Relaxed surfaces of Hg3Te2Cl2 (I213)

Miller indices refer to the conventional cell with roughly a = 9.3 Å. A slab's termination, or an adsorbate's site, needn't be the most stable one. Unless it was free, the lattice is the bulk crystal's, which may come from another functional.

A (110) slab with Cl2Hg4 beyond the crystal's formula (Cl18Hg28Te16), relaxed in r2SCAN+rVV10:
62
Lattice="9.3116 0 0 0 13.1686 0 0 0 31.4378" pbc="T T F"
Cl 0.084 9.123 7.198
Hg 1.367 7.28 8.017
Cl 9.14 0.355 8.724
Hg 2.38 5.231 9.237
Hg 9.05 11.305 9.6
Te 6.444 3.21 10.349
Te 2.175 9.826 10.312
Hg 4.93 9.251 10.354
Hg 9.095 2.878 10.529
Te 2.461 2.828 10.609
Cl 9.143 6.06 10.655
Te 7.695 9.33 10.864
Cl 5.083 12.675 10.872
Cl 4.192 6.424 11.085
Hg 6.73 5.332 12.005
Hg 2.806 11.78 12.06
Hg 1.035 8.265 12.296
Hg 6.187 1.701 12.572
Hg 6.877 11.125 12.699
Hg 2.221 4.479 12.751
Cl 8.879 3.214 13.661
Cl 4.422 9.915 13.686
Te 2.632 0.465 14.022
Cl 4.646 3.598 14.108
Te 6.995 7.056 14.075
Cl 0.291 10.272 14.242
Hg 4.306 7.056 14.341
Hg 9.291 0.328 14.446
Te 1.67 6.561 14.377
Te 6.639 13.095 14.548
Hg 7.193 4.938 15.719
Hg 2.816 11.523 15.719
Te 6.639 9.95 16.89
Hg 9.291 9.549 16.992
Hg 4.306 2.82 17.097
Te 1.67 3.315 17.061
Cl 0.291 12.773 17.195
Cl 4.646 6.279 17.33
Te 6.995 2.82 17.363
Te 2.632 9.412 17.415
Cl 8.879 6.662 17.776
Cl 4.422 13.13 17.752
Hg 2.221 5.397 18.687
Hg 6.877 11.92 18.738
Hg 6.187 8.175 18.866
Hg 1.035 1.612 19.141
Hg 6.73 4.544 19.433
Hg 2.806 11.265 19.378
Cl 4.192 3.452 20.353
Te 7.695 0.546 20.574
Cl 5.083 10.37 20.565
Cl 9.143 3.817 20.782
Te 2.461 7.048 20.829
Hg 9.095 6.998 20.909
Te 2.175 0.05 21.125
Hg 4.93 0.626 21.084
Te 6.444 6.666 21.089
Hg 9.05 11.74 21.838
Hg 2.38 4.646 22.2
Cl 9.14 9.521 22.714
Hg 1.367 2.596 23.421
Cl 0.084 0.754 24.24

A (110) slab with Cl2Hg4 beyond the crystal's formula (Cl18Hg28Te16), relaxed in r2SCAN+rVV10:
62
Lattice="9.3116 0 0 0 13.1686 0 0 0 31.4378" pbc="T T F"
Cl 9.237 9.331 7.236
Hg 1.313 7.566 8.083
Cl 9.136 0.464 8.735
Hg 2.421 5.544 9.277
Hg 8.393 11.558 9.537
Te 6.52 3.377 10.334
Hg 4.62 9.514 10.378
Te 1.887 10.084 10.377
Te 2.6 3.087 10.537
Hg 9.205 3.117 10.527
Te 7.38 9.454 10.738
Cl 4.995 12.858 10.792
Cl 9.301 6.36 10.875
Cl 4.316 6.681 11.086
Hg 6.818 5.452 12.045
Hg 2.734 12.046 12.06
Hg 6.264 1.789 12.505
Hg 1.559 8.399 12.475
Hg 6.763 11.17 12.746
Hg 2.28 4.611 12.763
Cl 9.006 3.289 13.589
Cl 4.341 9.941 13.605
Cl 4.76 3.731 14.042
Te 7.21 7.112 14.148
Cl 0.171 10.344 14.124
Te 2.653 0.572 14.168
Te 6.562 0.032 14.526
Hg 9.271 0.319 14.515
Te 1.822 6.628 14.507
Hg 4.515 7.012 14.532
Hg 7.452 4.938 15.719
Hg 2.811 11.523 15.719
Hg 4.515 2.865 16.906
Te 1.822 3.249 16.931
Hg 9.271 9.558 16.923
Te 6.562 9.845 16.912
Te 7.21 2.764 17.29
Te 2.653 9.304 17.27
Cl 0.171 12.701 17.314
Cl 4.76 6.146 17.396
Cl 9.006 6.588 17.849
Cl 4.341 13.104 17.832
Hg 2.28 5.266 18.675
Hg 6.763 11.875 18.692
Hg 6.264 8.087 18.933
Hg 1.559 1.477 18.963
Hg 6.818 4.425 19.392
Hg 2.734 10.999 19.378
Cl 4.316 3.195 20.352
Cl 9.301 3.516 20.563
Cl 4.995 10.187 20.646
Te 7.38 0.423 20.7
Te 2.6 6.789 20.901
Hg 9.205 6.759 20.911
Hg 4.62 0.362 21.06
Te 6.52 6.5 21.104
Te 1.887 12.961 21.061
Hg 8.393 11.487 21.901
Hg 2.421 4.332 22.161
Cl 9.136 9.413 22.702
Hg 1.313 2.311 23.355
Cl 9.237 0.545 24.202

A (110) slab with Cl2 beyond the crystal's formula (Cl18Hg24Te16), relaxed in r2SCAN+rVV10:
58
Lattice="9.3116 0 0 0 13.1686 0 0 0 30.7207" pbc="T T F"
Cl 7.128 0.132 7.435
Hg 7.099 11.542 8.964
Te 2.002 9.544 9.812
Te 6.692 3.02 9.884
Te 7.284 9.24 10.301
Hg 4.597 9.031 10.379
Cl 0.185 5.733 10.455
Cl 4.786 12.504 10.453
Hg 9.258 2.606 10.581
Cl 4.204 6.266 10.824
Cl 8.922 12.814 10.842
Te 2.576 2.261 11.081
Hg 6.754 5.068 11.634
Hg 1.538 7.635 11.683
Hg 2.13 11.483 11.661
Hg 6.251 1.238 11.876
Hg 7.206 10.841 12.511
Hg 2.456 4.362 12.759
Cl 4.375 9.754 13.198
Te 2.542 0.403 13.35
Cl 8.897 3.14 13.511
Te 7.203 6.92 13.555
Cl 4.968 3.39 13.801
Cl 0.321 10.06 13.804
Hg 4.555 7.054 14.051
Te 6.598 12.936 14.126
Hg 9.226 0.434 14.153
Te 1.905 6.577 14.168
Hg 7.375 4.938 15.36
Hg 3.101 11.523 15.36
Te 1.905 3.3 16.553
Hg 9.226 9.443 16.567
Te 6.598 10.109 16.595
Hg 4.555 2.823 16.669
Cl 4.968 6.486 16.92
Cl 0.321 12.985 16.916
Te 7.203 2.956 17.166
Cl 8.897 6.737 17.209
Te 2.542 9.473 17.371
Cl 4.375 0.122 17.522
Hg 2.456 5.515 17.962
Hg 7.206 12.204 18.209
Hg 6.251 8.639 18.845
Hg 1.538 2.242 19.037
Hg 6.754 4.808 19.086
Hg 2.13 11.562 19.059
Te 2.576 7.615 19.64
Cl 4.204 3.611 19.897
Cl 8.922 10.231 19.879
Hg 9.258 7.27 20.14
Hg 4.597 0.845 20.342
Cl 0.185 4.143 20.265
Cl 4.786 10.541 20.268
Te 7.284 0.636 20.419
Te 6.692 6.857 20.837
Te 2.002 0.332 20.909
Hg 7.099 11.503 21.757
Cl 7.128 9.745 23.286

A (110) slab with Hg6Te6 beyond the crystal's formula (Cl16Hg30Te22), relaxed in r2SCAN+rVV10:
68
Lattice="9.3116 0 0 0 13.1686 0 0 0 31.6706" pbc="T T F"
Te 6.56 9.904 7.071
Te 1.959 3.104 7.204
Te 7.232 2.528 7.411
Hg 4.62 2.753 7.425
Hg 6.969 11.72 8.93
Hg 2.264 4.954 9.175
Hg 6.528 8.348 9.22
Hg 1.803 1.491 9.421
Hg 7.125 4.289 9.41
Cl 4.307 3.265 10.375
Cl 8.857 9.696 10.666
Cl 0.261 3.603 10.803
Te 2.593 7.09 10.763
Te 7.216 0.358 10.91
Cl 5.021 10.052 10.997
Te 6.628 6.355 11.067
Hg 9.242 7.009 11.356
Te 1.93 12.901 11.366
Hg 4.563 13.155 11.357
Hg 7.597 11.439 12.594
Hg 2.912 5.2 12.691
Te 6.778 3.3 13.682
Hg 4.686 9.473 13.747
Te 2.004 9.803 13.688
Hg 0.113 2.779 13.796
Te 2.777 2.901 14.12
Cl 0.313 6.287 14.061
Cl 4.947 12.778 14.216
Te 7.319 9.381 14.335
Cl 4.52 6.567 14.539
Cl 9.024 0.036 14.558
Hg 2.272 11.948 15.301
Hg 7.133 5.347 15.413
Hg 6.479 1.564 15.737
Hg 1.824 8.312 15.933
Hg 2.478 4.53 16.257
Hg 6.928 11.097 16.369
Cl 9.176 3.309 17.132
Cl 4.368 9.841 17.112
Te 2.663 0.495 17.336
Cl 0.291 10.267 17.454
Cl 4.968 3.59 17.609
Te 7.432 6.975 17.551
Hg 0.03 0.403 17.923
Hg 4.769 7.098 17.874
Te 6.66 0.074 17.983
Te 2.122 6.577 17.989
Hg 7.568 4.676 18.979
Hg 2.941 11.606 19.077
Hg 4.586 2.868 20.315
Hg 9.219 9.89 20.313
Te 6.586 10.144 20.305
Te 1.972 3.521 20.604
Cl 0.366 12.993 20.673
Te 2.56 9.519 20.761
Te 7.249 2.787 20.908
Cl 4.917 6.273 20.867
Cl 4.202 0.18 21.005
Cl 8.963 6.612 21.296
Hg 6.459 8.385 22.25
Hg 2.469 5.588 22.261
Hg 1.872 1.529 22.451
Hg 6.92 4.922 22.496
Hg 2.313 11.325 22.741
Hg 9.276 7.124 24.246
Te 2.576 7.349 24.259
Te 6.615 6.772 24.467
Te 1.904 13.141 24.6

A (110) slab with Hg5Te6 beyond the crystal's formula (Cl14Hg26Te20), relaxed in r2SCAN+rVV10:
60
Lattice="9.3116 0 0 0 13.1686 0 0 0 30.7207" pbc="T T F"
Te 7.317 0.137 6.955
Hg 4.849 0.447 7.865
Te 2.296 0.683 8.566
Hg 7.555 11.552 8.924
Te 6.434 3.225 9.992
Te 2.384 3.44 9.979
Te 2.11 9.785 9.993
Hg 9.103 2.92 10.245
Hg 4.737 9.324 10.386
Te 7.442 9.354 10.529
Cl 5.271 12.554 10.629
Cl 4.317 6.586 10.81
Cl 8.884 0.105 10.899
Hg 2.383 12.367 11.053
Hg 6.544 5.275 11.747
Hg 6.299 1.604 12.16
Hg 2.341 4.683 12.403
Hg 1.839 8.526 12.36
Hg 7.114 11.093 12.603
Cl 9.002 3.321 13.269
Cl 4.435 9.814 13.363
Te 2.732 0.388 13.545
Cl 4.835 3.731 13.665
Te 7.307 7.02 13.683
Cl 0.321 10.291 13.839
Hg 0.09 0.502 13.979
Te 6.757 0.016 14.294
Te 1.992 6.644 14.312
Hg 4.655 7.028 14.253
Hg 7.633 4.938 15.36
Hg 2.831 11.523 15.36
Te 1.992 3.233 16.409
Te 6.757 9.861 16.427
Hg 4.655 2.848 16.468
Hg 0.09 9.374 16.742
Cl 0.321 12.754 16.882
Te 7.307 2.857 17.038
Cl 4.835 6.145 17.055
Te 2.732 9.489 17.175
Cl 4.435 0.063 17.358
Cl 9.002 6.555 17.452
Hg 7.114 11.952 18.118
Hg 2.341 5.193 18.318
Hg 1.839 1.35 18.36
Hg 6.299 8.273 18.561
Hg 6.544 4.602 18.974
Hg 2.383 10.678 19.668
Cl 8.884 9.771 19.822
Cl 4.317 3.29 19.911
Cl 5.271 10.491 20.091
Te 7.442 0.522 20.191
Hg 4.737 0.552 20.335
Hg 9.103 6.956 20.476
Te 2.11 0.092 20.728
Te 2.384 6.437 20.742
Te 6.434 6.651 20.729
Hg 7.555 11.493 21.797
Te 2.296 9.193 22.155
Hg 4.849 9.429 22.856
Te 7.317 9.739 23.765

A (110) slab with Hg5Te6 beyond the crystal's formula (Cl14Hg26Te20), relaxed in r2SCAN+rVV10:
60
Lattice="9.3116 0 0 0 13.1686 0 0 0 30.7207" pbc="T T F"
Te 7.287 0.234 6.961
Hg 4.799 0.469 7.839
Te 2.242 0.63 8.542
Hg 7.527 11.617 8.901
Te 6.452 3.264 9.977
Te 2.42 3.41 9.956
Te 2.084 9.781 10.008
Hg 9.125 2.948 10.223
Hg 4.725 9.348 10.377
Te 7.437 9.398 10.48
Cl 5.249 12.596 10.616
Cl 4.342 6.603 10.813
Cl 8.878 0.126 10.894
Hg 2.369 12.37 11.061
Hg 6.574 5.294 11.752
Hg 6.316 1.626 12.135
Hg 2.389 4.665 12.373
Hg 1.835 8.515 12.368
Hg 7.111 11.107 12.578
Cl 9.023 3.328 13.257
Cl 4.441 9.819 13.358
Te 2.733 0.387 13.552
Cl 4.856 3.733 13.666
Te 7.326 7.031 13.697
Cl 0.308 10.285 13.836
Hg 0.085 0.507 13.985
Hg 4.664 7.03 14.245
Te 6.745 0.026 14.27
Te 1.998 6.612 14.289
Hg 7.649 4.938 15.36
Hg 2.826 11.523 15.36
Te 1.998 3.264 16.431
Hg 4.664 2.847 16.476
Te 6.745 9.85 16.451
Hg 0.085 9.369 16.736
Cl 0.308 12.76 16.885
Te 7.326 2.845 17.023
Cl 4.856 6.144 17.055
Te 2.733 9.49 17.169
Cl 4.441 0.057 17.363
Cl 9.023 6.548 17.464
Hg 7.111 11.938 18.143
Hg 2.389 5.211 18.348
Hg 1.835 1.361 18.353
Hg 6.316 8.251 18.585
Hg 6.574 4.582 18.969
Hg 2.369 10.675 19.659
Cl 8.878 9.75 19.827
Cl 4.342 3.273 19.908
Cl 5.249 10.449 20.105
Te 7.437 0.478 20.241
Hg 4.725 0.528 20.344
Hg 9.125 6.929 20.498
Te 2.084 0.095 20.712
Te 6.452 6.613 20.744
Te 2.42 6.467 20.765
Hg 7.527 11.428 21.82
Te 2.242 9.246 22.179
Hg 4.799 9.408 22.881
Te 7.287 9.642 23.76

A (110) slab with Hg5Te6 beyond the crystal's formula (Cl14Hg26Te20, net moment 2 μB), relaxed in r2SCAN+rVV10:
60
Lattice="9.3116 0 0 0 13.1686 0 0 0 30.7207" pbc="T T F"
Te 7.313 0.258 6.963
Hg 4.817 0.477 7.825
Te 2.253 0.619 8.511
Hg 7.54 11.626 8.891
Te 2.371 3.478 9.893
Te 6.417 3.264 9.999
Te 2.085 9.804 10.014
Hg 9.093 2.953 10.206
Hg 4.728 9.378 10.374
Te 7.441 9.409 10.471
Cl 5.261 12.606 10.611
Cl 4.36 6.633 10.811
Cl 8.881 0.147 10.897
Hg 2.38 12.4 11.052
Hg 6.568 5.301 11.76
Hg 6.302 1.628 12.157
Hg 2.393 4.684 12.313
Hg 1.836 8.525 12.365
Hg 7.125 11.113 12.572
Cl 9.044 3.336 13.258
Cl 4.445 9.816 13.359
Te 2.741 0.387 13.554
Cl 4.82 3.74 13.663
Te 7.319 7.035 13.708
Cl 0.314 10.283 13.84
Hg 0.091 0.519 13.975
Te 1.99 6.584 14.25
Hg 4.654 7.024 14.249
Te 6.755 0.022 14.278
Hg 7.655 4.938 15.36
Hg 2.828 11.523 15.36
Te 6.755 9.855 16.443
Hg 4.654 2.852 16.472
Te 1.99 3.292 16.471
Hg 0.091 9.358 16.746
Cl 0.314 12.762 16.881
Te 7.319 2.841 17.013
Cl 4.82 6.136 17.057
Te 2.741 9.489 17.166
Cl 4.445 0.06 17.362
Cl 9.044 6.54 17.463
Hg 7.125 11.932 18.149
Hg 1.836 1.352 18.356
Hg 2.393 5.192 18.408
Hg 6.302 8.249 18.564
Hg 6.568 4.575 18.961
Hg 2.38 10.645 19.669
Cl 8.881 9.729 19.823
Cl 4.36 3.243 19.91
Cl 5.261 10.439 20.11
Te 7.441 0.467 20.25
Hg 4.728 0.499 20.347
Hg 9.093 6.924 20.514
Te 2.085 0.072 20.707
Te 6.417 6.612 20.722
Te 2.371 6.399 20.828
Hg 7.54 11.419 21.83
Te 2.253 9.257 22.21
Hg 4.817 9.399 22.895
Te 7.313 9.619 23.757

A (110) slab with Hg3 beyond the crystal's formula (Cl14Hg24Te14), relaxed in r2SCAN+rVV10:
52
Lattice="9.3116 0 0 0 13.1686 0 0 0 27.4286" pbc="T T F"
Hg 2.87 11.372 7.4
Te 2.499 3.084 8.206
Te 6.692 9.735 8.27
Cl 4.726 6.228 8.573
Cl 0.296 12.557 8.79
Hg 9.297 9.668 8.926
Hg 5.153 3.056 9.11
Cl 4.467 13.138 9.062
Te 2.586 9.024 9.187
Hg 2.518 5.079 9.992
Hg 6.692 11.781 10.035
Hg 1.859 1.328 10.144
Hg 6.255 7.847 10.186
Hg 7.199 3.759 10.591
Hg 2.527 10.977 11.051
Cl 0.127 3.44 11.817
Te 2.459 7.022 11.844
Cl 8.992 9.803 11.827
Te 7.253 0.396 11.974
Cl 4.195 3.276 12.029
Cl 4.998 9.995 12.06
Te 6.583 6.185 12.263
Hg 9.119 6.923 12.285
Te 1.98 13.16 12.505
Hg 4.626 0.551 12.566
Hg 2.542 4.938 13.714
Hg 7.464 11.523 13.714
Hg 4.626 9.326 14.863
Te 1.98 9.886 14.924
Hg 9.119 2.953 15.144
Te 6.583 3.692 15.165
Cl 4.195 6.601 15.399
Cl 4.998 13.05 15.369
Te 7.253 9.481 15.455
Cl 8.992 0.073 15.601
Te 2.459 2.855 15.585
Cl 0.127 6.437 15.612
Hg 2.527 12.068 16.378
Hg 7.199 6.117 16.837
Hg 6.255 2.029 17.243
Hg 1.859 8.549 17.285
Hg 2.518 4.798 17.437
Hg 6.692 11.264 17.393
Te 2.586 0.852 18.242
Hg 5.153 6.821 18.318
Cl 4.467 9.907 18.366
Hg 9.297 0.208 18.502
Cl 0.296 10.488 18.638
Cl 4.726 3.648 18.856
Te 6.692 0.142 19.158
Te 2.499 6.792 19.223
Hg 2.87 11.673 20.029

A (110) slab with Hg beyond the crystal's formula (Cl8Hg13Te8), relaxed in r2SCAN+rVV10:
29
Lattice="8.0641 0 0 -2.688 7.6029 0 0 0 27.4286" pbc="T T F"
Hg 2.01 1.081 7.52
Te 6.541 3.736 8.32
Te 4.623 0.141 8.546
Cl 7.737 0.086 8.49
Hg 0.471 5.508 8.727
Cl 2.581 3.724 9.146
Hg 4.95 5.175 9.957
Hg -0.436 2.408 10.418
Hg 3.233 0.981 10.695
Cl -0.107 5.59 11.664
Cl 5.277 2.352 12.086
Te 3.82 6.315 12.138
Te 1.235 1.636 12.407
Hg 2.266 4.129 12.412
Hg 5.68 5.181 13.714
Hg 5.825 1.612 15.016
Te 1.131 7.411 15.022
Te -0.696 3.806 15.291
Cl 3.147 3.859 15.343
Cl 5.306 7.464 15.765
Hg 2.536 1.475 16.733
Hg 2.416 6.094 17.01
Hg 5.917 4.491 17.472
Cl 5.339 1.774 18.283
Hg 7.724 0.379 18.701
Te 1.28 2.505 18.882
Cl 0.19 5.422 18.939
Te 4.03 5.511 19.109
Hg 3.037 0.354 19.908

A (110) slab with Hg beyond the crystal's formula (Cl8Hg13Te8), relaxed in r2SCAN+rVV10:
29
Lattice="8.0641 0 0 -2.688 7.6029 0 0 0 27.4286" pbc="T T F"
Hg 2.236 1.333 7.39
Te 6.538 3.643 8.302
Cl 0.071 0.033 8.623
Te 4.613 0.089 8.644
Hg 0.408 5.485 8.691
Cl 2.56 3.698 9.137
Hg 5.004 5.119 9.964
Hg -0.427 2.327 10.4
Hg 3.172 0.897 10.768
Cl -0.135 5.564 11.664
Cl 5.264 2.325 12.09
Te 3.832 6.291 12.098
Hg 2.261 4.116 12.402
Te 1.193 1.637 12.456
Hg 5.664 5.159 13.714
Hg 5.815 1.603 15.026
Te 1.146 7.373 14.973
Te -0.722 3.809 15.33
Cl 3.125 3.838 15.338
Cl 5.29 7.429 15.764
Hg 2.477 1.389 16.661
Hg 2.336 6.075 17.029
Hg 5.846 4.524 17.464
Cl 5.322 1.745 18.292
Hg 7.724 0.312 18.738
Te 1.234 2.478 18.784
Cl 0.008 5.78 18.805
Te 3.943 5.477 19.126
Hg 3.2 0.652 20.038

A (110) slab with Hg beyond the crystal's formula (Cl8Hg13Te8, net moment 2 μB), relaxed in r2SCAN+rVV10:
29
Lattice="8.0641 0 0 -2.688 7.6029 0 0 0 27.4286" pbc="T T F"
Hg 2.388 1.369 7.276
Te 6.545 3.594 8.31
Cl 0.284 0.006 8.746
Te 4.6 0.065 8.653
Hg 0.392 5.459 8.695
Cl 2.548 3.655 9.164
Hg 5.035 5.061 9.995
Hg -0.385 2.28 10.393
Hg 3.151 0.882 10.771
Cl -0.127 5.544 11.668
Cl 5.278 2.324 12.08
Te 3.836 6.279 12.087
Hg 2.273 4.103 12.43
Te 1.202 1.628 12.489
Hg 5.669 5.167 13.714
Te 1.135 7.378 14.94
Hg 5.799 1.61 14.999
Te -0.735 3.808 15.342
Cl 3.12 3.85 15.349
Cl 5.27 7.43 15.761
Hg 2.469 1.364 16.657
Hg 2.278 6.099 17.036
Hg 5.782 4.533 17.434
Cl 5.285 1.72 18.265
Hg 7.704 0.289 18.733
Cl -0.089 5.972 18.682
Te 1.216 2.457 18.776
Te 3.894 5.468 19.119
Hg 3.183 0.807 20.152

A (110) slab with Cl2 beyond the crystal's formula (Cl8Hg9Te6), relaxed in r2SCAN+rVV10:
23
Lattice="8.0641 0 0 -2.688 7.6029 0 0 0 24.8535" pbc="T T F"
Te 4.205 6.175 7.19
Cl 5.882 1.247 7.428
Hg 2.898 3.977 7.911
Cl 1.547 2.076 8.181
Hg 5.668 5.599 9.377
Hg 5.879 1.814 10.163
Te 1.22 7.558 10.354
Te -0.636 3.971 10.687
Cl 3.381 4.052 10.763
Cl 7.992 0.02 11.109
Hg 2.418 1.444 12.021
Hg 2.521 6.416 12.427
Hg 5.932 4.662 12.832
Cl 5.419 1.839 13.744
Cl 0.005 6.439 14.091
Te 1.268 2.625 14.167
Te 4.031 5.57 14.499
Hg 7.814 0.446 14.69
Hg 3.39 1.508 15.476
Cl -1.246 4.051 16.673
Hg 0.095 5.959 16.942
Cl 7.279 0.259 17.426
Te 4.42 0.321 17.664

A (110) slab with Cl2 beyond the crystal's formula (Cl8Hg9Te6), relaxed in r2SCAN+rVV10:
23
Lattice="8.0641 0 0 -2.688 7.6029 0 0 0 24.8535" pbc="T T F"
Te 4.2 6.157 7.182
Cl 5.977 1.253 7.452
Hg 2.839 4.004 7.924
Cl 1.521 2.086 8.198
Hg 5.652 5.575 9.371
Hg 5.9 1.81 10.161
Te 1.236 7.547 10.342
Te -0.642 3.987 10.706
Cl 3.364 4.053 10.768
Cl 8.004 0.014 11.09
Hg 2.426 1.429 12.007
Hg 2.522 6.417 12.427
Hg 5.914 4.665 12.847
Cl 5.409 1.849 13.764
Te 1.285 2.625 14.148
Cl 0.011 6.424 14.086
Te 4.016 5.581 14.511
Hg 7.803 0.464 14.692
Hg 3.373 1.485 15.482
Cl -1.228 4.03 16.655
Hg 0.141 5.912 16.929
Cl 7.254 0.35 17.401
Te 4.404 0.31 17.671

A (110) slab with Cl2 beyond the crystal's formula (Cl8Hg9Te6, net moment 2 μB), relaxed in r2SCAN+rVV10:
23
Lattice="8.0641 0 0 -2.688 7.6029 0 0 0 24.8535" pbc="T T F"
Te 4.251 6.108 7.145
Cl 6.065 1.228 7.485
Hg 2.841 4.004 7.93
Cl 1.515 2.094 8.202
Hg 5.681 5.545 9.364
Hg 5.926 1.791 10.162
Te 1.238 7.547 10.344
Te -0.626 3.972 10.727
Cl 3.379 4.059 10.753
Cl 5.32 7.589 11.072
Hg 2.422 1.423 12.004
Hg 2.522 6.418 12.427
Hg 5.911 4.658 12.85
Cl 5.381 1.843 13.781
Te 1.266 2.634 14.126
Cl 0.013 6.44 14.1
Te 4.015 5.584 14.51
Hg 7.777 0.482 14.691
Hg 3.334 1.503 15.49
Cl -1.219 4.027 16.651
Hg 0.14 5.914 16.923
Cl 7.2 0.425 17.368
Te 4.342 0.342 17.709
